Relaxed structures: F-43m TbNiSb(110) on Fm-3m AgCl(110)

3 cells of TbNiSb(110) on 4 of AgCl(110), with [1-1-2] along [1-10]; the film is strained by +0.6% and +0.6% in the plane and −0.3% along its normal. The learned potential PET-MAD placed the film on the substrate, for up to three pairs of terminations. DFT then relaxed up to 6 Å on each side of the interface, with the rest of the substrate held and the rest of the film rigid, and the same atoms of each slab alone.

The interface (48 Ag, 48 Cl, 30 Ni, 30 Sb and 30 Tb atoms), relaxed in r2SCAN+rVV10:
186
Lattice="7.7811 0 0 0 11.0042 0 0 0 57.6" pbc="T T F"
Cl 1.954 0.021 6.686
Cl 5.844 0.021 6.686
Cl 1.954 5.523 6.686
Cl 5.844 5.523 6.686
Ag 1.941 2.767 7.009
Ag 5.831 2.767 7.009
Ag 1.941 8.269 7.009
Ag 5.831 8.269 7.009
Ag 0.01 0.017 8.577
Ag 3.901 0.017 8.577
Ag 0.01 5.519 8.577
Ag 3.901 5.519 8.577
Cl 3.887 2.769 8.808
Cl 7.778 2.769 8.808
Cl 3.887 8.272 8.808
Cl 7.778 8.272 8.808
Cl 1.954 0.006 10.661
Cl 5.844 0.006 10.661
Cl 1.954 5.508 10.661
Cl 5.844 5.508 10.661
Ag 1.94 2.75 10.751
Ag 5.831 2.75 10.751
Ag 1.94 8.252 10.751
Ag 5.831 8.252 10.751
Ag 0 0 12.65
Ag 3.891 0 12.65
Cl 0 2.751 12.65
Cl 3.891 2.751 12.65
Ag 0 5.502 12.65
Ag 3.891 5.502 12.65
Cl 0 8.253 12.65
Cl 3.891 8.253 12.65
Cl 1.945 0 14.596
Cl 5.836 0 14.596
Ag 1.945 2.751 14.596
Ag 5.836 2.751 14.596
Cl 1.945 5.502 14.596
Cl 5.836 5.502 14.596
Ag 1.945 8.253 14.596
Ag 5.836 8.253 14.596
Ag 0 0 16.541
Ag 3.891 0 16.541
Cl 0 2.751 16.541
Cl 3.891 2.751 16.541
Ag 0 5.502 16.541
Ag 3.891 5.502 16.541
Cl 0 8.253 16.541
Cl 3.891 8.253 16.541
Cl 1.945 0 18.486
Cl 5.836 0 18.486
Ag 1.945 2.751 18.486
Ag 5.836 2.751 18.486
Cl 1.945 5.502 18.486
Cl 5.836 5.502 18.486
Ag 1.945 8.253 18.486
Ag 5.836 8.253 18.486
Ag 0 0 20.432
Ag 3.891 0 20.432
Cl 0 2.751 20.432
Cl 3.891 2.751 20.432
Ag 0 5.502 20.432
Ag 3.891 5.502 20.432
Cl 0 8.253 20.432
Cl 3.891 8.253 20.432
Cl 1.945 0 22.377
Cl 5.836 0 22.377
Ag 1.945 2.751 22.377
Ag 5.836 2.751 22.377
Cl 1.945 5.502 22.377
Cl 5.836 5.502 22.377
Ag 1.945 8.253 22.377
Ag 5.836 8.253 22.377
Cl 3.943 2.708 24.243
Cl 3.898 8.169 24.25
Cl 0 2.852 24.289
Ag 0.103 5.641 24.329
Cl 0.029 8.381 24.328
Ag 7.539 0.041 24.37
Ag 3.978 5.441 24.392
Ag 3.723 10.864 24.404
Ag 6.061 2.124 25.939
Ag 2.098 2.551 26.211
Cl 1.542 0.13 26.308
Cl 2.012 5.041 26.345
Cl 6.13 5.857 26.294
Ag 1.26 8.173 26.529
Cl 5.332 10.708 26.583
Ag 3.813 7.208 26.818
Cl 4.608 2.975 27.91
Ag 3.238 9.726 27.897
Ag 0.121 5.924 28.185
Cl 1.786 2.199 29.07
Ag 2.059 7.635 29.091
Cl 7.331 9.524 29.14
Ag 4.785 0.681 29.165
Cl 4.849 5.888 29.235
Tb 3.667 3.77 30.415
Tb 1.042 0.196 30.66
Tb 6.286 7.557 30.704
Sb 1.088 5.653 30.849
Sb 3.676 9.384 30.82
Sb 6.329 2.051 31.042
Ni 0.905 3.061 31.001
Ni 3.565 6.681 31.014
Ni 6.117 10.413 30.977
Sb 2.265 2.153 32.994
Ni 4.834 3.044 32.985
Sb 4.829 5.76 33.014
Ni 7.439 6.736 32.998
Tb 2.24 7.641 33.028
Sb 7.432 9.468 33.037
Ni 2.218 10.393 32.986
Tb 4.795 0.299 33.084
Tb 7.421 4.008 33.11
Tb 0.962 0.304 35.238
Tb 3.548 3.959 35.245
Tb 6.138 7.618 35.238
Sb 6.137 2.123 35.272
Ni 0.97 3.04 35.279
Sb 0.968 5.81 35.276
Ni 3.554 6.708 35.265
Sb 3.544 9.451 35.268
Ni 6.157 10.371 35.268
Tb 4.841 0.296 37.474
Sb 2.253 2.127 37.472
Ni 4.847 3.044 37.474
Tb 7.435 3.964 37.474
Sb 4.847 5.795 37.472
Ni 7.441 6.712 37.474
Tb 2.248 7.632 37.474
Sb 7.441 9.463 37.472
Ni 2.253 10.38 37.474
Tb 0.951 0.296 39.7
Sb 6.144 2.127 39.699
Ni 0.956 3.044 39.7
Tb 3.545 3.964 39.7
Sb 0.956 5.795 39.699
Ni 3.55 6.712 39.7
Tb 6.138 7.632 39.7
Sb 3.55 9.463 39.699
Ni 6.144 10.38 39.7
Tb 4.841 0.296 41.927
Sb 2.253 2.127 41.925
Ni 4.847 3.044 41.927
Tb 7.435 3.964 41.927
Sb 4.847 5.795 41.925
Ni 7.441 6.712 41.927
Tb 2.248 7.632 41.927
Sb 7.441 9.463 41.925
Ni 2.253 10.38 41.927
Tb 0.951 0.296 44.153
Sb 6.144 2.127 44.152
Ni 0.956 3.044 44.153
Tb 3.545 3.964 44.153
Sb 0.956 5.795 44.152
Ni 3.55 6.712 44.153
Tb 6.138 7.632 44.153
Sb 3.55 9.463 44.152
Ni 6.144 10.38 44.153
Tb 4.841 0.296 46.379
Sb 2.253 2.127 46.378
Ni 4.847 3.044 46.379
Tb 7.435 3.964 46.379
Sb 4.847 5.795 46.378
Ni 7.441 6.712 46.379
Tb 2.248 7.632 46.379
Sb 7.441 9.463 46.378
Ni 2.253 10.38 46.379
Tb 0.944 0.3 48.597
Sb 6.15 2.121 48.617
Ni 0.937 3.056 48.603
Tb 3.537 3.969 48.597
Sb 0.963 5.789 48.617
Ni 3.531 6.724 48.603
Tb 6.131 7.637 48.597
Sb 3.557 9.457 48.617
Ni 6.125 10.392 48.603
Ni 4.793 3.075 50.643
Ni 7.387 6.744 50.643
Ni 2.2 10.412 50.643
Tb 4.872 0.272 50.834
Tb 7.466 3.94 50.834
Tb 2.278 7.608 50.834
Sb 2.301 2.09 50.89
Sb 4.894 5.758 50.89
Sb 7.488 9.426 50.89

The strained slab of F-43m TbNiSb(110) alone (30 Ni, 30 Sb and 30 Tb atoms), relaxed in r2SCAN+rVV10:
90
Lattice="7.7811 0 0 0 11.0042 0 0 0 33.6" pbc="T T F"
Sb 6.206 2.085 6.733
Sb 1.018 5.753 6.733
Sb 3.612 9.421 6.733
Tb 0.995 0.265 6.813
Tb 3.589 3.933 6.813
Tb 6.183 7.602 6.813
Ni 0.962 3.041 7.017
Ni 3.555 6.709 7.017
Ni 6.149 10.377 7.017
Tb 4.866 0.283 9.013
Sb 2.292 2.1 9
Ni 4.818 3.07 9.006
Tb 7.459 3.951 9.013
Sb 4.886 5.768 9
Ni 7.412 6.738 9.006
Tb 2.272 7.619 9.013
Sb 7.48 9.436 9
Ni 2.224 10.406 9.006
Tb 0.97 0.287 11.232
Sb 6.162 2.117 11.238
Ni 0.993 3.024 11.245
Tb 3.564 3.955 11.232
Sb 0.974 5.785 11.238
Ni 3.586 6.692 11.245
Tb 6.158 7.623 11.232
Sb 3.568 9.453 11.238
Ni 6.18 10.36 11.245
Tb 4.869 0.28 13.452
Sb 2.281 2.112 13.451
Ni 4.875 3.028 13.452
Tb 7.463 3.948 13.452
Sb 4.875 5.78 13.451
Ni 7.468 6.696 13.452
Tb 2.276 7.616 13.452
Sb 7.468 9.448 13.451
Ni 2.281 10.364 13.452
Tb 0.979 0.28 15.678
Sb 6.172 2.112 15.677
Ni 0.984 3.028 15.678
Tb 3.573 3.948 15.678
Sb 0.984 5.78 15.677
Ni 3.578 6.696 15.678
Tb 6.166 7.616 15.678
Sb 3.578 9.448 15.677
Ni 6.172 10.364 15.678
Tb 4.869 0.28 17.905
Sb 2.281 2.112 17.904
Ni 4.875 3.028 17.905
Tb 7.463 3.948 17.905
Sb 4.875 5.78 17.904
Ni 7.468 6.696 17.905
Tb 2.276 7.616 17.905
Sb 7.468 9.448 17.904
Ni 2.281 10.364 17.905
Tb 0.979 0.28 20.131
Sb 6.172 2.112 20.13
Ni 0.984 3.028 20.131
Tb 3.573 3.948 20.131
Sb 0.984 5.78 20.13
Ni 3.578 6.696 20.131
Tb 6.166 7.616 20.131
Sb 3.578 9.448 20.13
Ni 6.172 10.364 20.131
Tb 4.869 0.28 22.358
Sb 2.281 2.112 22.356
Ni 4.875 3.028 22.358
Tb 7.463 3.948 22.358
Sb 4.875 5.78 22.356
Ni 7.468 6.696 22.358
Tb 2.276 7.616 22.358
Sb 7.468 9.448 22.356
Ni 2.281 10.364 22.358
Tb 0.972 0.285 24.575
Sb 6.178 2.105 24.595
Ni 0.965 3.04 24.582
Tb 3.565 3.953 24.575
Sb 0.991 5.773 24.595
Ni 3.559 6.708 24.582
Tb 6.159 7.621 24.575
Sb 3.585 9.441 24.595
Ni 6.153 10.376 24.582
Ni 4.822 3.06 26.621
Ni 7.415 6.728 26.621
Ni 2.228 10.396 26.621
Tb 4.9 0.257 26.812
Tb 7.494 3.925 26.812
Tb 2.306 7.593 26.812
Sb 2.329 2.074 26.868
Sb 4.922 5.742 26.868
Sb 7.516 9.41 26.868
